Relaxed structures from a DFT study of an adlayer of Al(CH3) on Al-terminated θ-CuAl2(001)

They can include metastable forms and reference structures, such as a clean host or a free molecule. Learned potentials proposed many of the starting structures, and made any amorphous part.

A slab (Al65CCu24H3), relaxed in rev-vdW-DF2 with the first 48 atoms held:
93
Lattice="12.0884 0 0 0 12.0884 0 0 0 27.5" pbc="T T F"
Al 3.979 0.957 6
Al 10.023 0.957 6
Al 0.957 2.065 6
Al 7.001 2.065 6
Al 5.088 3.979 6
Al 11.132 3.979 6
Al 2.065 5.088 6
Al 8.11 5.088 6
Al 3.979 7.001 6
Al 10.023 7.001 6
Al 0.957 8.11 6
Al 7.001 8.11 6
Al 5.088 10.023 6
Al 11.132 10.023 6
Al 2.065 11.132 6
Al 8.11 11.132 6
Cu 0 0 7.218
Cu 6.044 0 7.218
Cu 3.022 3.022 7.218
Cu 9.066 3.022 7.218
Cu 0 6.044 7.218
Cu 6.044 6.044 7.218
Cu 3.022 9.066 7.218
Cu 9.066 9.066 7.218
Al 2.065 0.957 8.435
Al 8.11 0.957 8.435
Al 5.088 2.065 8.435
Al 11.132 2.065 8.435
Al 0.957 3.979 8.435
Al 7.001 3.979 8.435
Al 3.979 5.088 8.435
Al 10.023 5.088 8.435
Al 2.065 7.001 8.435
Al 8.11 7.001 8.435
Al 5.088 8.11 8.435
Al 11.132 8.11 8.435
Al 0.957 10.023 8.435
Al 7.001 10.023 8.435
Al 3.979 11.132 8.435
Al 10.023 11.132 8.435
Cu 0 0 9.653
Cu 6.044 0 9.653
Cu 3.022 3.022 9.653
Cu 9.066 3.022 9.653
Cu 0 6.044 9.653
Cu 6.044 6.044 9.653
Cu 3.022 9.066 9.653
Cu 9.066 9.066 9.653
Al 3.965 0.949 10.803
Al 0.926 2.049 10.78
Al 7.012 2.054 10.816
Al 11.115 3.948 10.78
Al 5.092 3.974 10.808
Al 8.117 5.101 10.803
Al 10.016 6.987 10.803
Al 0.952 8.114 10.808
Al 7.017 8.14 10.78
Al 5.118 10.039 10.78
Al 11.12 10.034 10.816
Al 2.079 11.139 10.803
Al 10.021 0.954 10.889
Al 2.063 5.085 10.865
Al 3.982 7.004 10.865
Al 8.113 11.135 10.888
Cu 6.063 0.025 12.113
Cu 9.041 3.002 12.114
Cu 9.091 9.085 12.113
Cu 12.069 12.063 12.114
Cu 2.938 3.029 12.153
Cu 0.007 5.96 12.153
Cu 6.037 6.128 12.154
Cu 3.106 9.059 12.154
Al 2.065 0.905 13.118
Al 5.039 2.122 13.099
Al 0.551 3.574 13.068
Al 6.943 4.026 13.098
Al 3.95 5.116 13.127
Al 9.971 5.087 13.118
Al 2.094 6.973 13.127
Al 8.162 6.999 13.117
Al 11.188 8.061 13.099
Al 5.495 8.517 13.069
Al 1.004 9.965 13.099
Al 3.977 11.185 13.117
Al 7.73 1.334 13.454
Al 10.4 10.752 13.454
Al 10.687 1.621 13.566
Al 7.449 10.471 13.564
Al 9.073 0.006 15.244
C 9.076 0.011 17.221
H 8.761 0.991 17.608
H 8.387 11.338 17.615
H 10.082 11.885 17.609

A slab (Al65CCu24H3), relaxed in rev-vdW-DF2 with the first 48 atoms held:
93
Lattice="12.0884 0 0 0 12.0884 0 0 0 27.5" pbc="T T F"
Al 3.979 0.957 6
Al 10.023 0.957 6
Al 0.957 2.065 6
Al 7.001 2.065 6
Al 5.088 3.979 6
Al 11.132 3.979 6
Al 2.065 5.088 6
Al 8.11 5.088 6
Al 3.979 7.001 6
Al 10.023 7.001 6
Al 0.957 8.11 6
Al 7.001 8.11 6
Al 5.088 10.023 6
Al 11.132 10.023 6
Al 2.065 11.132 6
Al 8.11 11.132 6
Cu 0 0 7.218
Cu 6.044 0 7.218
Cu 3.022 3.022 7.218
Cu 9.066 3.022 7.218
Cu 0 6.044 7.218
Cu 6.044 6.044 7.218
Cu 3.022 9.066 7.218
Cu 9.066 9.066 7.218
Al 2.065 0.957 8.435
Al 8.11 0.957 8.435
Al 5.088 2.065 8.435
Al 11.132 2.065 8.435
Al 0.957 3.979 8.435
Al 7.001 3.979 8.435
Al 3.979 5.088 8.435
Al 10.023 5.088 8.435
Al 2.065 7.001 8.435
Al 8.11 7.001 8.435
Al 5.088 8.11 8.435
Al 11.132 8.11 8.435
Al 0.957 10.023 8.435
Al 7.001 10.023 8.435
Al 3.979 11.132 8.435
Al 10.023 11.132 8.435
Cu 0 0 9.653
Cu 6.044 0 9.653
Cu 3.022 3.022 9.653
Cu 9.066 3.022 9.653
Cu 0 6.044 9.653
Cu 6.044 6.044 9.653
Cu 3.022 9.066 9.653
Cu 9.066 9.066 9.653
Al 3.96 0.94 10.806
Al 10.003 0.954 10.821
Al 0.97 2.061 10.849
Al 6.989 2.075 10.807
Al 5.1 3.966 10.825
Al 11.152 3.965 10.802
Al 2.08 5.103 10.802
Al 8.122 5.095 10.823
Al 3.969 6.992 10.825
Al 10.013 6.987 10.807
Al 0.953 8.123 10.813
Al 6.992 8.119 10.823
Al 5.099 10.011 10.807
Al 11.143 10.009 10.834
Al 8.115 11.138 10.806
Al 2.055 11.132 10.868
Cu 3.034 3.031 12.122
Cu 9.069 3.021 12.124
Cu 0.003 6.042 12.101
Cu 6.046 6.038 12.134
Cu 3.034 9.066 12.127
Cu 9.072 9.056 12.124
Cu 6.04 12.081 12.102
Cu 12.054 12.087 12.102
Al 8.085 0.962 13.116
Al 5.101 2.058 13.115
Al 11.176 2.181 13.123
Al 6.954 3.918 13.096
Al 0.979 4.004 13.115
Al 3.927 5.145 13.097
Al 10.02 5.102 13.106
Al 2.066 6.994 13.118
Al 8.159 6.951 13.101
Al 11.162 8.116 13.086
Al 5.143 8.152 13.103
Al 6.991 10.012 13.112
Al 3.964 11.162 13.084
Al 9.905 11.159 13.122
Al 2.157 1.008 13.239
Al 0.996 9.93 13.234
Al 0.105 12.074 14.588
C 11.621 0.051 16.485
H 10.813 0.783 16.625
H 11.261 11.152 16.808
H 0.383 0.34 17.119

A slab (Al65CCu24H3), relaxed in rev-vdW-DF2 with the first 48 atoms held:
93
Lattice="12.0884 0 0 0 12.0884 0 0 0 27.5" pbc="T T F"
Al 3.979 0.957 6
Al 10.023 0.957 6
Al 0.957 2.065 6
Al 7.001 2.065 6
Al 5.088 3.979 6
Al 11.132 3.979 6
Al 2.065 5.088 6
Al 8.11 5.088 6
Al 3.979 7.001 6
Al 10.023 7.001 6
Al 0.957 8.11 6
Al 7.001 8.11 6
Al 5.088 10.023 6
Al 11.132 10.023 6
Al 2.065 11.132 6
Al 8.11 11.132 6
Cu 0 0 7.218
Cu 6.044 0 7.218
Cu 3.022 3.022 7.218
Cu 9.066 3.022 7.218
Cu 0 6.044 7.218
Cu 6.044 6.044 7.218
Cu 3.022 9.066 7.218
Cu 9.066 9.066 7.218
Al 2.065 0.957 8.435
Al 8.11 0.957 8.435
Al 5.088 2.065 8.435
Al 11.132 2.065 8.435
Al 0.957 3.979 8.435
Al 7.001 3.979 8.435
Al 3.979 5.088 8.435
Al 10.023 5.088 8.435
Al 2.065 7.001 8.435
Al 8.11 7.001 8.435
Al 5.088 8.11 8.435
Al 11.132 8.11 8.435
Al 0.957 10.023 8.435
Al 7.001 10.023 8.435
Al 3.979 11.132 8.435
Al 10.023 11.132 8.435
Cu 0 0 9.653
Cu 6.044 0 9.653
Cu 3.022 3.022 9.653
Cu 9.066 3.022 9.653
Cu 0 6.044 9.653
Cu 6.044 6.044 9.653
Cu 3.022 9.066 9.653
Cu 9.066 9.066 9.653
Al 3.969 0.943 10.807
Al 10.014 0.948 10.825
Al 0.948 2.075 10.823
Al 6.997 2.079 10.813
Al 5.098 3.965 10.834
Al 11.144 3.967 10.807
Al 2.071 5.094 10.807
Al 3.959 6.998 10.821
Al 10.004 6.984 10.806
Al 0.945 8.119 10.807
Al 7.014 8.106 10.849
Al 5.108 10.009 10.802
Al 11.145 10.01 10.825
Al 2.077 11.139 10.823
Al 8.125 11.147 10.802
Al 8.1 5.088 10.868
Cu 3.028 3.013 12.124
Cu 9.079 3.021 12.127
Cu 6.011 6.042 12.102
Cu 12.085 6.037 12.102
Cu 3.025 9.065 12.124
Cu 9.079 9.075 12.122
Cu 0.002 12.082 12.134
Cu 6.047 12.086 12.101
Al 2.114 0.908 13.101
Al 8.11 0.95 13.119
Al 5.117 2.07 13.087
Al 11.188 2.108 13.103
Al 0.947 3.968 13.112
Al 3.861 5.115 13.124
Al 10.009 5.117 13.084
Al 2.042 7.005 13.116
Al 11.145 8.102 13.115
Al 5.132 8.224 13.124
Al 0.91 9.963 13.096
Al 7.023 10.048 13.115
Al 3.975 11.146 13.106
Al 9.971 11.189 13.097
Al 7.04 3.883 13.232
Al 8.202 7.052 13.238
Al 6.151 6.026 14.587
C 5.59 6.092 16.487
H 4.79 6.831 16.634
H 5.223 5.107 16.81
H 6.447 6.37 17.119

A slab (Al65CCu24H3), relaxed in rev-vdW-DF2 with the first 48 atoms held:
93
Lattice="12.0884 0 0 0 12.0884 0 0 0 27.5" pbc="T T F"
Al 3.979 0.957 6
Al 10.023 0.957 6
Al 0.957 2.065 6
Al 7.001 2.065 6
Al 5.088 3.979 6
Al 11.132 3.979 6
Al 2.065 5.088 6
Al 8.11 5.088 6
Al 3.979 7.001 6
Al 10.023 7.001 6
Al 0.957 8.11 6
Al 7.001 8.11 6
Al 5.088 10.023 6
Al 11.132 10.023 6
Al 2.065 11.132 6
Al 8.11 11.132 6
Cu 0 0 7.218
Cu 6.044 0 7.218
Cu 3.022 3.022 7.218
Cu 9.066 3.022 7.218
Cu 0 6.044 7.218
Cu 6.044 6.044 7.218
Cu 3.022 9.066 7.218
Cu 9.066 9.066 7.218
Al 2.065 0.957 8.435
Al 8.11 0.957 8.435
Al 5.088 2.065 8.435
Al 11.132 2.065 8.435
Al 0.957 3.979 8.435
Al 7.001 3.979 8.435
Al 3.979 5.088 8.435
Al 10.023 5.088 8.435
Al 2.065 7.001 8.435
Al 8.11 7.001 8.435
Al 5.088 8.11 8.435
Al 11.132 8.11 8.435
Al 0.957 10.023 8.435
Al 7.001 10.023 8.435
Al 3.979 11.132 8.435
Al 10.023 11.132 8.435
Cu 0 0 9.653
Cu 6.044 0 9.653
Cu 3.022 3.022 9.653
Cu 9.066 3.022 9.653
Cu 0 6.044 9.653
Cu 6.044 6.044 9.653
Cu 3.022 9.066 9.653
Cu 9.066 9.066 9.653
Al 3.96 0.94 10.806
Al 10.004 0.954 10.821
Al 0.97 2.061 10.85
Al 6.989 2.075 10.807
Al 5.1 3.966 10.825
Al 11.152 3.965 10.802
Al 2.08 5.103 10.802
Al 8.122 5.096 10.823
Al 3.97 6.992 10.825
Al 10.013 6.987 10.807
Al 0.953 8.123 10.813
Al 6.992 8.119 10.823
Al 5.1 10.011 10.807
Al 11.143 10.009 10.834
Al 8.115 11.139 10.806
Al 2.056 11.132 10.867
Cu 3.034 3.031 12.122
Cu 9.069 3.021 12.124
Cu 0.003 6.042 12.101
Cu 6.047 6.038 12.134
Cu 3.035 9.066 12.127
Cu 9.072 9.057 12.124
Cu 6.04 12.081 12.102
Cu 12.055 12.086 12.102
Al 8.085 0.963 13.116
Al 5.101 2.058 13.115
Al 11.174 2.179 13.125
Al 6.954 3.918 13.096
Al 0.977 4.003 13.114
Al 3.927 5.145 13.097
Al 10.02 5.102 13.106
Al 2.066 6.994 13.118
Al 8.159 6.952 13.101
Al 11.162 8.114 13.087
Al 5.143 8.152 13.103
Al 6.991 10.012 13.112
Al 3.964 11.162 13.084
Al 9.905 11.161 13.122
Al 2.157 1.009 13.24
Al 0.995 9.928 13.231
Al 0.107 12.073 14.587
C 11.638 0.035 16.488
H 10.892 0.825 16.658
H 11.201 11.159 16.784
H 0.424 0.235 17.125

A slab (Al65CCu24H3), relaxed in rev-vdW-DF2 with the first 48 atoms held:
93
Lattice="12.0884 0 0 0 12.0884 0 0 0 27.5" pbc="T T F"
Al 3.979 0.957 6
Al 10.023 0.957 6
Al 0.957 2.065 6
Al 7.001 2.065 6
Al 5.088 3.979 6
Al 11.132 3.979 6
Al 2.065 5.088 6
Al 8.11 5.088 6
Al 3.979 7.001 6
Al 10.023 7.001 6
Al 0.957 8.11 6
Al 7.001 8.11 6
Al 5.088 10.023 6
Al 11.132 10.023 6
Al 2.065 11.132 6
Al 8.11 11.132 6
Cu 0 0 7.218
Cu 6.044 0 7.218
Cu 3.022 3.022 7.218
Cu 9.066 3.022 7.218
Cu 0 6.044 7.218
Cu 6.044 6.044 7.218
Cu 3.022 9.066 7.218
Cu 9.066 9.066 7.218
Al 2.065 0.957 8.435
Al 8.11 0.957 8.435
Al 5.088 2.065 8.435
Al 11.132 2.065 8.435
Al 0.957 3.979 8.435
Al 7.001 3.979 8.435
Al 3.979 5.088 8.435
Al 10.023 5.088 8.435
Al 2.065 7.001 8.435
Al 8.11 7.001 8.435
Al 5.088 8.11 8.435
Al 11.132 8.11 8.435
Al 0.957 10.023 8.435
Al 7.001 10.023 8.435
Al 3.979 11.132 8.435
Al 10.023 11.132 8.435
Cu 0 0 9.653
Cu 6.044 0 9.653
Cu 3.022 3.022 9.653
Cu 9.066 3.022 9.653
Cu 0 6.044 9.653
Cu 6.044 6.044 9.653
Cu 3.022 9.066 9.653
Cu 9.066 9.066 9.653
Al 3.965 0.953 10.827
Al 10.054 0.989 10.842
Al 6.993 2.084 10.801
Al 5.101 3.973 10.808
Al 2.034 5.057 10.842
Al 8.138 5.085 10.811
Al 3.952 6.97 10.806
Al 10.025 6.973 10.811
Al 0.938 8.117 10.801
Al 7.008 8.102 10.848
Al 5.107 10.003 10.816
Al 11.138 10.009 10.808
Al 2.069 11.145 10.827
Al 8.141 11.159 10.806
Al 0.924 2.098 10.856
Al 11.126 3.985 10.947
Cu 6.046 0.005 12.124
Cu 3.024 3.021 12.124
Cu 9.079 3.032 12.116
Cu 6.062 6.049 12.133
Cu 12.079 6.032 12.116
Cu 9.062 9.048 12.133
Cu 3.017 9.064 12.124
Cu 0.001 12.086 12.124
Al 8.116 0.946 13.107
Al 2.059 0.963 13.147
Al 5.146 2.118 13.098
Al 7.015 3.971 13.131
Al 3.971 5.129 13.097
Al 8.287 6.824 13.055
Al 2.076 6.993 13.106
Al 5.114 8.144 13.1
Al 11.139 8.095 13.131
Al 0.904 9.964 13.097
Al 6.967 9.997 13.1
Al 9.98 11.139 13.096
Al 3.921 11.19 13.088
Al 10.904 1.796 13.4
Al 1.222 4.202 13.397
Al 10.168 4.942 13.516
Al 11.586 3.522 15.246
C 11.796 3.325 17.199
H 0.454 2.553 17.438
H 10.844 3.036 17.669
H 0.038 4.271 17.653

A slab (Al68C4Cu24H12), relaxed in rev-vdW-DF2 with the first 48 atoms held:
108
Lattice="12.0884 0 0 0 12.0884 0 0 0 27.5" pbc="T T F"
Al 3.979 0.957 6
Al 10.023 0.957 6
Al 0.957 2.065 6
Al 7.001 2.065 6
Al 5.088 3.979 6
Al 11.132 3.979 6
Al 2.065 5.088 6
Al 8.11 5.088 6
Al 3.979 7.001 6
Al 10.023 7.001 6
Al 0.957 8.11 6
Al 7.001 8.11 6
Al 5.088 10.023 6
Al 11.132 10.023 6
Al 2.065 11.132 6
Al 8.11 11.132 6
Cu 0 0 7.218
Cu 6.044 0 7.218
Cu 3.022 3.022 7.218
Cu 9.066 3.022 7.218
Cu 0 6.044 7.218
Cu 6.044 6.044 7.218
Cu 3.022 9.066 7.218
Cu 9.066 9.066 7.218
Al 2.065 0.957 8.435
Al 8.11 0.957 8.435
Al 5.088 2.065 8.435
Al 11.132 2.065 8.435
Al 0.957 3.979 8.435
Al 7.001 3.979 8.435
Al 3.979 5.088 8.435
Al 10.023 5.088 8.435
Al 2.065 7.001 8.435
Al 8.11 7.001 8.435
Al 5.088 8.11 8.435
Al 11.132 8.11 8.435
Al 0.957 10.023 8.435
Al 7.001 10.023 8.435
Al 3.979 11.132 8.435
Al 10.023 11.132 8.435
Cu 0 0 9.653
Cu 6.044 0 9.653
Cu 3.022 3.022 9.653
Cu 9.066 3.022 9.653
Cu 0 6.044 9.653
Cu 6.044 6.044 9.653
Cu 3.022 9.066 9.653
Cu 9.066 9.066 9.653
Al 3.895 6.973 10.744
Al 3.972 0.945 10.804
Al 10.049 0.972 10.788
Al 7.039 2.07 10.803
Al 5.109 3.979 10.781
Al 11.122 3.983 10.84
Al 9.995 7.014 10.831
Al 0.945 8.107 10.825
Al 7.004 8.099 10.82
Al 5.088 10.024 10.84
Al 2.038 11.119 10.805
Al 8.146 11.14 10.774
Al 0.961 2.068 10.876
Al 1.956 5.01 10.908
Al 8.104 5.057 10.899
Al 11.109 10.022 10.889
Cu 9.124 2.996 12.131
Cu 6.03 6.034 12.121
Cu 11.983 6.078 12.083
Cu 9.059 9.049 12.116
Cu 2.957 9.1 12.145
Cu 12.066 12.063 12.067
Cu 6.034 0.08 12.191
Cu 3.092 2.974 12.159
Al 3.813 5.377 13
Al 3.806 11.401 13.046
Al 8.333 0.666 13.057
Al 5.528 2.459 13.068
Al 5.036 8.156 13.076
Al 6.962 10.038 13.098
Al 10.876 1.682 13.385
Al 1.68 1.16 13.463
Al 7.696 7.345 13.46
Al 1.385 7.686 13.548
Al 1.268 10.481 13.492
Al 10.356 10.763 13.536
Al 7.442 4.343 13.567
Al 10.567 4.524 13.563
Al 10.513 7.51 13.582
Al 1.28 5.045 13.82
Al 2.993 3.161 14.629
Al 0.271 2.964 15.183
Al 8.988 5.846 15.225
Al 11.793 9.176 15.206
C 4.011 3.096 16.327
H 4.839 3.82 16.323
H 4.434 2.091 16.483
C 12.059 2.917 17.139
H 3.344 3.326 17.172
C 9.076 5.967 17.197
C 11.905 9.098 17.178
H 10.991 2.775 17.363
H 10.1 6.207 17.52
H 0.394 8.221 17.507
H 0.529 2.09 17.604
H 0.295 3.857 17.611
H 8.402 6.747 17.58
H 10.898 9.028 17.615
H 0.302 10 17.582
H 8.788 5.01 17.657

A slab (Al68C4Cu24H12), relaxed in rev-vdW-DF2 with the first 48 atoms held:
108
Lattice="12.0884 0 0 0 12.0884 0 0 0 27.5" pbc="T T F"
Al 3.979 0.957 6
Al 10.023 0.957 6
Al 0.957 2.065 6
Al 7.001 2.065 6
Al 5.088 3.979 6
Al 11.132 3.979 6
Al 2.065 5.088 6
Al 8.11 5.088 6
Al 3.979 7.001 6
Al 10.023 7.001 6
Al 0.957 8.11 6
Al 7.001 8.11 6
Al 5.088 10.023 6
Al 11.132 10.023 6
Al 2.065 11.132 6
Al 8.11 11.132 6
Cu 0 0 7.218
Cu 6.044 0 7.218
Cu 3.022 3.022 7.218
Cu 9.066 3.022 7.218
Cu 0 6.044 7.218
Cu 6.044 6.044 7.218
Cu 3.022 9.066 7.218
Cu 9.066 9.066 7.218
Al 2.065 0.957 8.435
Al 8.11 0.957 8.435
Al 5.088 2.065 8.435
Al 11.132 2.065 8.435
Al 0.957 3.979 8.435
Al 7.001 3.979 8.435
Al 3.979 5.088 8.435
Al 10.023 5.088 8.435
Al 2.065 7.001 8.435
Al 8.11 7.001 8.435
Al 5.088 8.11 8.435
Al 11.132 8.11 8.435
Al 0.957 10.023 8.435
Al 7.001 10.023 8.435
Al 3.979 11.132 8.435
Al 10.023 11.132 8.435
Cu 0 0 9.653
Cu 6.044 0 9.653
Cu 3.022 3.022 9.653
Cu 9.066 3.022 9.653
Cu 0 6.044 9.653
Cu 6.044 6.044 9.653
Cu 3.022 9.066 9.653
Cu 9.066 9.066 9.653
Al 3.955 0.954 10.797
Al 10.051 0.997 10.844
Al 6.978 2.07 10.794
Al 5.083 3.955 10.826
Al 11.137 3.963 10.832
Al 2.049 5.087 10.818
Al 8.126 5.134 10.845
Al 3.933 6.989 10.79
Al 0.943 8.104 10.775
Al 6.995 8.094 10.832
Al 5.073 10.009 10.818
Al 11.135 10 10.82
Al 2.064 11.149 10.826
Al 8.122 11.172 10.813
Al 0.954 2.047 10.926
Al 10.031 7.032 10.95
Cu 3.024 3.048 12.104
Cu 9.002 3.061 12.104
Cu -0.001 6.028 12.092
Cu 5.974 6.007 12.107
Cu 3.005 9.1 12.109
Cu 6.012 12.074 12.107
Cu 9.059 9.072 12.159
Cu 0.028 12.08 12.165
Al 0.844 9.818 13.03
Al 6.797 9.94 13.043
Al 8 1.012 13.128
Al 6.886 3.913 13.105
Al 0.889 3.957 13.086
Al 10 5.077 13.12
Al 3.833 5.193 13.084
Al 4.979 8.04 13.141
Al 9.896 11.25 13.064
Al 3.836 11.281 13.059
Al 5.041 2.027 13.153
Al 1.982 7.081 13.171
Al 7.813 7.032 13.297
Al 10.751 1.963 13.386
Al 2.102 1.174 13.462
Al 11.154 7.904 13.477
Al 8.97 9.058 14.676
Al 12.06 12.066 14.683
Al 0.461 2.545 15.229
Al 9.543 6.519 15.236
H 11.835 9.984 16.248
H 8.431 11.117 16.188
C 8.553 10.037 16.358
C 0.091 11.021 16.372
H 1.141 11.002 16.705
H 7.621 9.639 16.788
C 0.414 3.155 17.108
C 9.445 5.923 17.117
H 9.364 9.889 17.087
H 0.986 4.087 17.235
H 8.878 4.983 17.199
H 11.575 11.505 17.155
H 11.466 3.342 17.427
H 10.455 5.747 17.517
H 8.953 6.678 17.748
H 0.845 2.395 17.776

A slab (Al68C4Cu24H12), relaxed in rev-vdW-DF2 with the first 48 atoms held:
108
Lattice="12.0884 0 0 0 12.0884 0 0 0 27.5" pbc="T T F"
Al 3.979 0.957 6
Al 10.023 0.957 6
Al 0.957 2.065 6
Al 7.001 2.065 6
Al 5.088 3.979 6
Al 11.132 3.979 6
Al 2.065 5.088 6
Al 8.11 5.088 6
Al 3.979 7.001 6
Al 10.023 7.001 6
Al 0.957 8.11 6
Al 7.001 8.11 6
Al 5.088 10.023 6
Al 11.132 10.023 6
Al 2.065 11.132 6
Al 8.11 11.132 6
Cu 0 0 7.218
Cu 6.044 0 7.218
Cu 3.022 3.022 7.218
Cu 9.066 3.022 7.218
Cu 0 6.044 7.218
Cu 6.044 6.044 7.218
Cu 3.022 9.066 7.218
Cu 9.066 9.066 7.218
Al 2.065 0.957 8.435
Al 8.11 0.957 8.435
Al 5.088 2.065 8.435
Al 11.132 2.065 8.435
Al 0.957 3.979 8.435
Al 7.001 3.979 8.435
Al 3.979 5.088 8.435
Al 10.023 5.088 8.435
Al 2.065 7.001 8.435
Al 8.11 7.001 8.435
Al 5.088 8.11 8.435
Al 11.132 8.11 8.435
Al 0.957 10.023 8.435
Al 7.001 10.023 8.435
Al 3.979 11.132 8.435
Al 10.023 11.132 8.435
Cu 0 0 9.653
Cu 6.044 0 9.653
Cu 3.022 3.022 9.653
Cu 9.066 3.022 9.653
Cu 0 6.044 9.653
Cu 6.044 6.044 9.653
Cu 3.022 9.066 9.653
Cu 9.066 9.066 9.653
Al 3.988 0.986 10.818
Al 10.031 0.986 10.818
Al 5.078 3.993 10.836
Al 11.122 3.993 10.836
Al 2.056 5.073 10.836
Al 8.1 5.074 10.836
Al 0.966 8.08 10.819
Al 7.009 8.08 10.818
Al 5.069 10.005 10.797
Al 11.113 10.005 10.797
Al 2.047 11.149 10.797
Al 8.091 11.149 10.796
Al 0.968 2.055 10.875
Al 7.012 2.055 10.875
Al 3.99 7.011 10.875
Al 10.034 7.011 10.875
Cu 3.048 3.077 12.097
Cu 9.092 3.077 12.096
Cu 0.027 5.989 12.097
Cu 6.071 5.989 12.096
Cu 6.016 -0.001 12.169
Cu 12.058 -0.001 12.168
Cu 2.993 9.067 12.169
Cu 9.037 9.068 12.168
Al 0.588 9.819 13.059
Al 6.634 9.817 13.059
Al 3.612 11.336 13.059
Al 9.652 11.339 13.059
Al 1.718 1.397 13.535
Al 7.759 1.406 13.538
Al 4.661 1.701 13.492
Al 10.706 1.703 13.491
Al 1.636 7.366 13.494
Al 7.686 7.363 13.49
Al 4.741 7.666 13.536
Al 10.781 7.666 13.536
Al 1.626 4.534 13.593
Al 4.643 4.536 13.592
Al 7.666 4.531 13.593
Al 10.692 4.532 13.592
Al 0.236 2.947 15.209
Al 6.267 2.953 15.213
Al 3.254 6.124 15.213
Al 9.298 6.113 15.21
C 0.112 2.991 17.181
C 6.118 3.004 17.183
C 3.125 6.092 17.184
C 9.172 6.054 17.182
H 5.064 2.961 17.498
H 11.713 3.917 17.52
H 9.091 5.012 17.529
H 2.235 5.533 17.51
H 8.289 6.604 17.541
H 11.617 2.139 17.561
H 6.649 2.157 17.643
H 1.115 2.946 17.633
H 6.555 3.935 17.577
H 4.013 5.607 17.619
H 10.065 6.5 17.645
H 3.058 7.112 17.592

A slab (Al68C4Cu24H12), relaxed in rev-vdW-DF2 with the first 48 atoms held:
108
Lattice="12.0884 0 0 0 12.0884 0 0 0 27.5" pbc="T T F"
Al 3.979 0.957 6
Al 10.023 0.957 6
Al 0.957 2.065 6
Al 7.001 2.065 6
Al 5.088 3.979 6
Al 11.132 3.979 6
Al 2.065 5.088 6
Al 8.11 5.088 6
Al 3.979 7.001 6
Al 10.023 7.001 6
Al 0.957 8.11 6
Al 7.001 8.11 6
Al 5.088 10.023 6
Al 11.132 10.023 6
Al 2.065 11.132 6
Al 8.11 11.132 6
Cu 0 0 7.218
Cu 6.044 0 7.218
Cu 3.022 3.022 7.218
Cu 9.066 3.022 7.218
Cu 0 6.044 7.218
Cu 6.044 6.044 7.218
Cu 3.022 9.066 7.218
Cu 9.066 9.066 7.218
Al 2.065 0.957 8.435
Al 8.11 0.957 8.435
Al 5.088 2.065 8.435
Al 11.132 2.065 8.435
Al 0.957 3.979 8.435
Al 7.001 3.979 8.435
Al 3.979 5.088 8.435
Al 10.023 5.088 8.435
Al 2.065 7.001 8.435
Al 8.11 7.001 8.435
Al 5.088 8.11 8.435
Al 11.132 8.11 8.435
Al 0.957 10.023 8.435
Al 7.001 10.023 8.435
Al 3.979 11.132 8.435
Al 10.023 11.132 8.435
Cu 0 0 9.653
Cu 6.044 0 9.653
Cu 3.022 3.022 9.653
Cu 9.066 3.022 9.653
Cu 0 6.044 9.653
Cu 6.044 6.044 9.653
Cu 3.022 9.066 9.653
Cu 9.066 9.066 9.653
Al 3.97 0.977 10.843
Al 10.064 1.004 10.84
Al 7.017 2.078 10.764
Al 5.129 3.972 10.773
Al 11.141 3.955 10.824
Al 2.059 5.068 10.801
Al 3.929 6.992 10.785
Al 0.936 8.088 10.77
Al 6.976 8.127 10.789
Al 5.058 10.038 10.846
Al 11.126 10.003 10.803
Al 2.061 11.158 10.816
Al 8.121 11.176 10.81
Al 0.986 2.059 10.92
Al 8.124 5.117 10.861
Al 10.04 6.996 10.945
Cu 5.975 0.033 12.146
Cu 3.136 3.048 12.12
Cu 9.066 3.071 12.088
Cu 0.01 5.928 12.088
Cu 5.989 6.023 12.085
Cu 9.058 9.04 12.149
Cu 2.976 9.115 12.128
Cu 0.004 12.077 12.167
Al 0.751 9.746 13.027
Al 7.974 0.996 13.128
Al 5.422 2.395 13.066
Al 3.903 5.221 13.083
Al 4.993 8.095 13.113
Al 6.844 9.984 13.073
Al 9.896 11.183 13.081
Al 3.745 11.345 13.075
Al 1.969 7.078 13.172
Al 1.288 4.169 13.324
Al 7.732 7.146 13.277
Al 2.021 1.293 13.454
Al 10.554 1.744 13.485
Al 7.413 4.339 13.484
Al 10.541 4.557 13.532
Al 11.121 7.65 13.521
Al 9.135 8.913 14.683
Al 0.063 12.077 14.684
Al 0.178 2.739 15.21
Al 9.239 6.109 15.187
H 11.973 10.076 16.337
H 8.654 10.863 16.334
C 8.709 9.768 16.424
C 0.125 11.145 16.434
H 7.743 9.396 16.797
H 1.137 11.239 16.856
H 11.5 11.606 17.134
C 0.109 3.059 17.161
C 9.07 5.991 17.156
H 9.487 9.516 17.16
H 0.238 4.129 17.384
H 8.975 4.94 17.469
H 8.19 6.54 17.521
H 11.23 2.737 17.574
H 9.962 6.411 17.647
H 0.904 2.502 17.679
